Relaxed crystal structures

AgCoO2 (P63/mmc), relaxed in r2SCAN+rVV10:
{"group": "P6_3/mmc", "cell": {"a": 2.847, "c": 12.252}, "sites": [["Ag", "2c", "1/3", "2/3", 0.25], ["Co", "2a", 0, 0, 0], ["O", "4f", "1/3", "2/3", 0.0781]]}

KAgCO3 (Ibca), relaxed in r2SCAN+rVV10:
{"group": "Ibca", "cell": {"a": 5.606, "b": 5.792, "c": 20.534}, "sites": [["K", "8e", 0, 0.25, 0.1814], ["Ag", "8d", 0.25, 0.1322, 0], ["C", "8e", 0, 0.25, 0.3725], ["O", "8e", 0, 0.25, 0.3104], ["O", "16f", 0.1437, 0.1115, 0.9026]]}

Na3AgO2 (Ibam), relaxed in r2SCAN+rVV10:
{"group": "Ibam", "cell": {"a": 5.407, "b": 10.799, "c": 5.849}, "sites": [["Na", "4a", 0, 0, 0.25], ["Na", "8g", 0, 0.2604, 0.25], ["Ag", "4d", 0.5, 0, 0], ["O", "8j", 0.2249, 0.1355, 0]]}
